Relaxed surfaces of Rh3Ge2Pb (P21/c)

Miller indices refer to the conventional cell with roughly a = 10.7 Å, b = 5.7 Å, c = 7.4 Å, beta = 117.7°. A slab's termination, or an adsorbate's site, needn't be the most stable one. Unless it was free, the lattice is the bulk crystal's, which may come from another functional.

A (100) slab (8 Ge, 4 Pb and 12 Rh atoms), relaxed in RPBE:
24
Lattice="5.8629 0 0 0 7.528 0 0 0 23.0385" pbc="T T F"
Pb 4.678 2.851 7.289
Pb 4.117 6.615 7.289
Rh 0.057 0.705 8.75
Rh 2.875 4.469 8.75
Rh 2.97 1.223 8.923
Rh 5.824 4.987 8.923
Ge 1.141 2.843 9.361
Ge 1.79 6.607 9.361
Ge 4.652 1.351 10.689
Ge 4.142 5.115 10.689
Rh 2.87 2.99 11.435
Rh 0.061 6.754 11.435
Rh 5.802 3.427 11.604
Rh 2.992 7.191 11.604
Ge 1.211 1.302 12.349
Ge 1.721 5.066 12.349
Ge 4.073 3.575 13.678
Ge 4.721 7.339 13.678
Rh 2.892 1.431 14.115
Rh 0.039 5.195 14.115
Rh 5.806 1.948 14.288
Rh 2.988 5.712 14.288
Pb 1.746 3.566 15.75
Pb 1.185 7.33 15.75

A (100) slab with H added as an adsorbate (8 Ge, 1 H, 4 Pb and 12 Rh atoms), relaxed in RPBE with the first 16 atoms held:
25
Lattice="5.8629 0 0 0 7.528 0 0 0 23.0385" pbc="T T F"
Pb 4.678 2.851 6.039
Pb 4.117 6.615 6.039
Rh 0.057 0.705 7.5
Rh 2.875 4.469 7.5
Rh 2.97 1.223 7.673
Rh 5.824 4.987 7.673
Ge 1.141 2.843 8.111
Ge 1.79 6.607 8.111
Ge 4.652 1.351 9.439
Ge 4.142 5.115 9.439
Rh 2.87 2.99 10.185
Rh 0.061 6.754 10.185
Rh 5.802 3.427 10.354
Rh 2.992 7.191 10.354
Ge 1.211 1.302 11.099
Ge 1.721 5.066 11.099
Ge 4.103 3.63 12.37
Ge 4.71 7.326 12.352
Rh 2.943 1.486 12.907
Rh 0.049 5.23 12.875
Rh 2.985 5.72 13.046
Rh 5.768 1.948 13.124
H 4.272 1.646 14.09
Pb 1.755 3.614 14.517
Pb 1.184 7.34 14.499

A (100) slab with H added as an adsorbate (8 Ge, 1 H, 4 Pb and 12 Rh atoms), relaxed in RPBE with the first 16 atoms held:
25
Lattice="5.8629 0 0 0 7.528 0 0 0 23.0385" pbc="T T F"
Pb 4.678 2.851 6.039
Pb 4.117 6.615 6.039
Rh 0.057 0.705 7.5
Rh 2.875 4.469 7.5
Rh 2.97 1.223 7.673
Rh 5.824 4.987 7.673
Ge 1.141 2.843 8.111
Ge 1.79 6.607 8.111
Ge 4.652 1.351 9.439
Ge 4.142 5.115 9.439
Rh 2.87 2.99 10.185
Rh 0.061 6.754 10.185
Rh 5.802 3.427 10.354
Rh 2.992 7.191 10.354
Ge 1.211 1.302 11.099
Ge 1.721 5.066 11.099
Ge 4.062 3.567 12.395
Ge 4.696 7.356 12.408
Rh 2.896 1.441 12.852
Rh 5.814 5.218 12.879
Rh 5.805 1.935 13.041
Rh 2.952 5.715 13.068
H 5.451 5.332 14.442
Pb 1.77 3.565 14.504
Pb 1.209 7.402 14.569

A (100) slab with CH3 added as an adsorbate (1 C, 8 Ge, 3 H, 4 Pb and 12 Rh atoms), relaxed in RPBE with the first 16 atoms held:
28
Lattice="5.8629 0 0 0 7.528 0 0 0 23.0385" pbc="T T F"
Pb 4.678 2.851 6.039
Pb 4.117 6.615 6.039
Rh 0.057 0.705 7.5
Rh 2.875 4.469 7.5
Rh 2.97 1.223 7.673
Rh 5.824 4.987 7.673
Ge 1.141 2.843 8.111
Ge 1.79 6.607 8.111
Ge 4.652 1.351 9.439
Ge 4.142 5.115 9.439
Rh 2.87 2.99 10.185
Rh 0.061 6.754 10.185
Rh 5.802 3.427 10.354
Rh 2.992 7.191 10.354
Ge 1.211 1.302 11.099
Ge 1.721 5.066 11.099
Ge 4.091 3.53 12.425
Ge 4.7 7.282 12.429
Rh 2.891 1.409 12.878
Rh 0.043 5.139 12.886
Rh 5.804 1.886 13.046
Rh 2.994 5.639 13.073
Pb 1.215 7.288 14.447
Pb 1.738 3.52 14.555
C 0.86 7.293 16.74
H 5.649 7.41 16.919
H 1.222 6.339 17.139
H 1.421 0.606 17.161

A (100) slab with CH3 added as an adsorbate (1 C, 8 Ge, 3 H, 4 Pb and 12 Rh atoms), relaxed in RPBE with the first 16 atoms held:
28
Lattice="5.8629 0 0 0 7.528 0 0 0 23.0385" pbc="T T F"
Pb 4.678 2.851 6.039
Pb 4.117 6.615 6.039
Rh 0.057 0.705 7.5
Rh 2.875 4.469 7.5
Rh 2.97 1.223 7.673
Rh 5.824 4.987 7.673
Ge 1.141 2.843 8.111
Ge 1.79 6.607 8.111
Ge 4.652 1.351 9.439
Ge 4.142 5.115 9.439
Rh 2.87 2.99 10.185
Rh 0.061 6.754 10.185
Rh 5.802 3.427 10.354
Rh 2.992 7.191 10.354
Ge 1.211 1.302 11.099
Ge 1.721 5.066 11.099
Ge 4.12 3.604 12.346
Ge 4.758 7.329 12.411
Rh 2.976 1.449 12.782
Rh 5.84 1.951 13.04
Rh 2.965 5.726 13.04
Rh 5.848 5.218 13.053
Pb 1.92 3.508 14.476
Pb 1.329 7.478 14.53
C 5.251 5.133 15.172
H 4.795 4.155 15.374
H 4.501 5.908 15.393
H 0.216 5.267 15.891
